Relaxed point defects in SrGeO3 (Pm-3m)

Each is one defect in a periodic cell, named by the atoms that it adds and removes. Nearby atoms may have rearranged, and its site needn't be the most stable one. Unless it was free, the lattice is the bulk crystal's, which may come from another functional.

One O vacancy (Ge16O47Sr16, charge +1, atomic moments summing to 0.8 μB), loosely relaxed in r2SCAN:
79
Lattice="7.6058 7.6058 0 7.6058 0 -7.6058 0 7.6058 -7.6058" pbc="T T T"
O 7.717 7.605 -13.347
Sr 9.508 9.551 -13.268
O 11.419 11.416 -13.311
Sr 13.29 13.292 -13.29
O 7.597 5.707 -11.413
O 5.703 7.608 -11.405
Ge 7.617 7.607 -11.393
O 9.507 7.608 -11.369
Ge 11.397 7.607 -11.393
O 7.598 9.507 -11.414
O 11.419 9.506 -11.424
O 9.507 11.41 -11.41
Ge 11.412 11.41 -11.409
O 13.311 11.41 -11.407
Ge 15.209 11.41 -11.409
O 11.419 13.314 -11.393
Sr 9.508 13.268 -9.551
O 7.599 3.798 -9.503
Sr 5.727 5.685 -9.528
Sr 9.509 5.708 -9.506
O 3.683 7.617 -9.466
O 7.598 7.608 -9.499
O 11.42 7.616 -9.501
Sr 5.726 9.53 -9.527
Sr 9.507 9.507 -9.506
Sr 13.29 9.529 -9.529
O 7.598 11.415 -9.507
O 11.415 11.406 -9.503
O 7.735 1.861 -7.607
O 5.706 3.8 -7.607
Ge 7.619 3.82 -7.606
O 9.508 3.845 -7.606
Ge 11.399 3.821 -7.606
O 3.685 5.743 -7.614
O 7.6 5.712 -7.606
O 11.423 5.715 -7.616
Ge 3.954 7.607 -7.606
O 5.742 7.594 -7.604
Ge 7.635 7.606 -7.606
O 9.509 7.608 -7.606
Ge 11.384 7.609 -7.606
O 13.275 7.621 -7.609
Ge 15.064 7.608 -7.606
O 3.701 9.474 -7.597
O 7.59 9.501 -7.606
O 11.415 9.502 -7.596
O 5.706 11.415 -7.607
Ge 7.616 11.395 -7.606
O 9.506 11.369 -7.604
Ge 11.397 11.393 -7.606
O 7.719 13.351 -7.607
Sr 5.684 1.922 -5.684
O 3.814 3.818 -5.709
O 7.597 3.797 -5.71
Sr 1.901 5.662 -5.662
Sr 5.727 5.686 -5.684
Sr 9.509 5.708 -5.706
O 3.681 7.6 -5.748
O 7.598 7.608 -5.713
O 11.421 7.597 -5.712
Sr 5.725 9.53 -5.687
Sr 9.507 9.506 -5.706
O 7.595 11.415 -5.705
O 3.811 1.901 -3.806
O 1.902 3.804 -3.804
Ge 3.806 3.805 -3.803
O 5.704 3.804 -3.804
Ge 7.603 3.804 -3.803
O 3.812 5.708 -3.802
O 7.596 5.707 -3.8
O 5.703 7.607 -3.808
Ge 7.617 7.607 -3.819
O 9.507 7.607 -3.843
Ge 11.397 7.607 -3.82
O 7.597 9.506 -3.798
Sr 1.903 1.947 -1.945
O 3.813 3.794 -1.902
Sr 5.685 5.686 -1.921
O 7.72 7.606 -1.865

One O vacancy (Ge16O47Sr16, charge +2), loosely relaxed in HSE06:
79
Lattice="7.6058 7.6058 0 7.6058 0 -7.6058 0 7.6058 -7.6058" pbc="T T T"
O 7.722 7.603 -13.372
O 11.419 11.415 -13.314
Sr 13.288 13.289 -13.283
Sr 9.508 9.571 -13.248
Ge 7.604 3.804 -11.409
O 7.599 5.71 -11.412
O 5.703 7.608 -11.402
Ge 7.617 7.607 -11.397
O 9.509 7.608 -11.397
Ge 11.398 7.608 -11.396
O 7.597 9.504 -11.415
O 11.418 9.503 -11.425
O 9.508 11.41 -11.41
Ge 11.412 11.411 -11.409
O 13.311 11.41 -11.407
O 11.419 13.318 -11.392
Sr 9.508 13.249 -9.571
O 7.599 3.794 -9.5
Sr 5.728 5.679 -9.531
Sr 9.508 5.705 -9.509
O 7.609 7.609 -9.507
O 11.407 7.615 -9.507
Sr 5.727 9.534 -9.532
Sr 9.507 9.51 -9.508
Sr 13.289 9.533 -9.534
O 7.599 11.416 -9.503
O 11.416 11.406 -9.502
O 3.671 7.619 -9.436
O 7.748 1.827 -7.604
O 5.708 3.798 -7.607
Ge 7.62 3.818 -7.606
O 9.509 3.817 -7.606
Ge 11.401 3.816 -7.606
O 7.612 5.706 -7.607
O 11.411 5.707 -7.614
O 3.677 5.771 -7.617
Ge 4.018 7.607 -7.606
O 5.782 7.595 -7.606
Ge 7.653 7.606 -7.606
O 9.507 7.608 -7.606
Ge 11.361 7.608 -7.606
O 13.231 7.62 -7.609
Ge 14.996 7.607 -7.607
O 3.695 9.451 -7.596
O 7.602 9.508 -7.606
O 11.402 9.508 -7.597
O 5.708 11.418 -7.606
Ge 7.618 11.398 -7.606
O 9.507 11.397 -7.604
Ge 11.398 11.397 -7.606
O 7.731 13.38 -7.608
O 3.668 7.601 -5.778
Sr 5.682 1.927 -5.679
O 3.813 3.817 -5.711
O 7.598 3.796 -5.712
Sr 5.727 5.681 -5.681
Sr 9.508 5.705 -5.703
O 7.61 7.607 -5.706
O 11.41 7.598 -5.705
Sr 5.727 9.533 -5.681
Sr 9.507 9.509 -5.703
O 7.597 11.419 -5.709
Sr 1.904 5.644 -5.643
O 3.81 1.898 -3.804
O 1.902 3.805 -3.805
Ge 3.806 3.805 -3.803
O 5.705 3.804 -3.804
Ge 7.604 3.804 -3.803
O 3.812 5.712 -3.804
O 7.597 5.71 -3.799
O 5.703 7.607 -3.809
Ge 7.617 7.607 -3.816
O 9.509 7.607 -3.816
Ge 11.398 7.607 -3.816
O 7.598 9.503 -3.799
Sr 1.901 1.966 -1.964
O 3.812 3.793 -1.898
Sr 5.683 5.682 -1.929
O 7.725 7.606 -1.839

One O vacancy (Ge16O47Sr16, charge +1, atomic moments summing to 0.8 μB), loosely relaxed in HSE06:
79
Lattice="7.6058 7.6058 0 7.6058 0 -7.6058 0 7.6058 -7.6058" pbc="T T T"
O 7.727 7.607 -13.349
Sr 9.508 9.568 -13.252
O 11.417 11.417 -13.311
Sr 13.3 13.289 -13.288
Ge 7.604 3.804 -11.409
O 7.6 5.708 -11.411
O 5.704 7.608 -11.406
Ge 7.615 7.608 -11.394
O 9.508 7.607 -11.378
Ge 11.4 7.607 -11.393
O 7.6 9.507 -11.411
O 11.416 9.506 -11.42
O 9.508 11.411 -11.41
Ge 11.412 11.41 -11.409
O 13.311 11.41 -11.407
O 11.416 13.314 -11.398
Sr 9.508 13.253 -9.566
O 7.601 3.801 -9.502
Sr 5.717 5.684 -9.528
Sr 9.509 5.708 -9.505
O 3.675 7.615 -9.465
O 7.596 7.607 -9.501
O 11.42 7.615 -9.501
Sr 5.716 9.53 -9.53
Sr 9.507 9.507 -9.506
Sr 13.299 9.53 -9.531
O 7.6 11.413 -9.507
O 11.414 11.404 -9.503
O 7.74 1.862 -7.607
O 5.706 3.8 -7.608
Ge 7.616 3.819 -7.606
O 9.509 3.836 -7.606
Ge 11.401 3.819 -7.607
O 3.676 5.742 -7.614
O 7.599 5.711 -7.606
O 11.424 5.714 -7.614
Ge 3.957 7.605 -7.606
O 5.745 7.597 -7.604
Ge 7.637 7.606 -7.606
O 9.507 7.608 -7.606
Ge 11.378 7.608 -7.606
O 13.27 7.618 -7.607
Ge 15.058 7.609 -7.607
O 3.691 9.472 -7.598
O 7.59 9.501 -7.607
O 11.416 9.503 -7.597
O 5.706 11.414 -7.607
Ge 7.616 11.396 -7.606
O 9.508 11.378 -7.604
Ge 11.401 11.395 -7.606
O 7.726 13.352 -7.607
Sr 5.693 1.926 -5.681
O 3.811 3.813 -5.71
O 7.599 3.8 -5.71
Sr 5.717 5.683 -5.683
Sr 9.508 5.706 -5.707
O 3.673 7.602 -5.747
O 7.597 7.608 -5.712
O 11.421 7.599 -5.711
Sr 5.716 9.531 -5.683
Sr 9.506 9.507 -5.706
O 7.598 11.413 -5.705
Sr 1.903 5.647 -5.648
O 3.809 1.901 -3.807
O 1.902 3.805 -3.804
Ge 3.806 3.805 -3.804
O 5.705 3.804 -3.803
Ge 7.604 3.804 -3.804
O 3.809 5.709 -3.8
O 7.599 5.708 -3.803
O 5.704 7.607 -3.807
Ge 7.615 7.608 -3.819
O 9.508 7.607 -3.835
Ge 11.4 7.607 -3.818
O 7.6 9.507 -3.8
Sr 1.902 1.962 -1.96
O 3.811 3.796 -1.902
Sr 5.694 5.685 -1.924
O 7.729 7.605 -1.865

One O vacancy (Ge16O47Sr16), relaxed in HSE06:
79
Lattice="7.6058 7.6058 0 7.6058 0 -7.6058 0 7.6058 -7.6058" pbc="T T T"
O 7.722 7.609 -13.313
Sr 9.508 9.552 -13.269
O 11.414 11.415 -13.306
Sr 13.314 13.296 -13.296
Ge 7.603 3.804 -11.409
O 7.601 5.703 -11.409
O 5.705 7.608 -11.408
Ge 7.613 7.608 -11.39
O 9.508 7.606 -11.35
Ge 11.402 7.607 -11.389
O 7.604 9.512 -11.408
O 11.414 9.51 -11.41
O 9.508 11.411 -11.409
Ge 11.413 11.41 -11.409
O 13.311 11.41 -11.409
O 11.413 13.309 -11.407
O 7.602 3.808 -9.506
Sr 5.702 5.692 -9.524
Sr 9.508 5.709 -9.504
O 3.686 7.609 -9.506
O 7.581 7.607 -9.495
O 11.435 7.61 -9.495
Sr 5.701 9.525 -9.522
Sr 9.507 9.505 -9.504
Sr 13.313 9.524 -9.523
O 7.601 11.408 -9.512
O 11.413 11.405 -9.505
Sr 9.508 13.269 -9.549
O 7.723 1.907 -7.607
O 5.705 3.805 -7.606
Ge 7.611 3.822 -7.607
Ge 11.401 3.824 -7.606
O 9.507 3.863 -7.607
O 3.685 5.701 -7.608
O 7.583 5.717 -7.605
O 11.436 5.72 -7.609
Ge 3.863 7.604 -7.606
O 5.691 7.601 -7.606
Ge 7.614 7.606 -7.606
O 9.508 7.609 -7.606
Ge 11.402 7.608 -7.606
O 13.324 7.611 -7.607
Ge 15.152 7.61 -7.607
O 3.695 9.508 -7.603
O 7.576 9.494 -7.607
O 11.436 9.497 -7.603
O 9.509 11.349 -7.606
O 5.705 11.412 -7.606
Ge 7.614 11.391 -7.606
Ge 11.404 11.391 -7.606
O 7.718 13.312 -7.606
Sr 5.708 1.917 -5.688
O 3.808 3.804 -5.706
O 7.603 3.806 -5.707
Sr 1.902 5.663 -5.663
Sr 5.702 5.691 -5.689
Sr 9.508 5.709 -5.708
O 3.687 7.606 -5.706
O 7.58 7.608 -5.718
O 11.436 7.604 -5.718
Sr 5.701 9.525 -5.691
Sr 9.507 9.505 -5.708
O 7.602 11.408 -5.7
O 9.507 7.607 -3.863
O 3.808 1.906 -3.806
O 1.902 3.805 -3.803
Ge 3.807 3.805 -3.803
O 5.705 3.803 -3.804
Ge 7.603 3.804 -3.804
O 3.808 5.703 -3.8
O 7.601 5.704 -3.805
O 5.705 7.608 -3.803
Ge 7.613 7.608 -3.823
Ge 11.402 7.607 -3.823
O 7.603 9.511 -3.804
Sr 1.903 1.946 -1.944
O 3.809 3.804 -1.906
Sr 5.709 5.689 -1.916
O 7.724 7.607 -1.901
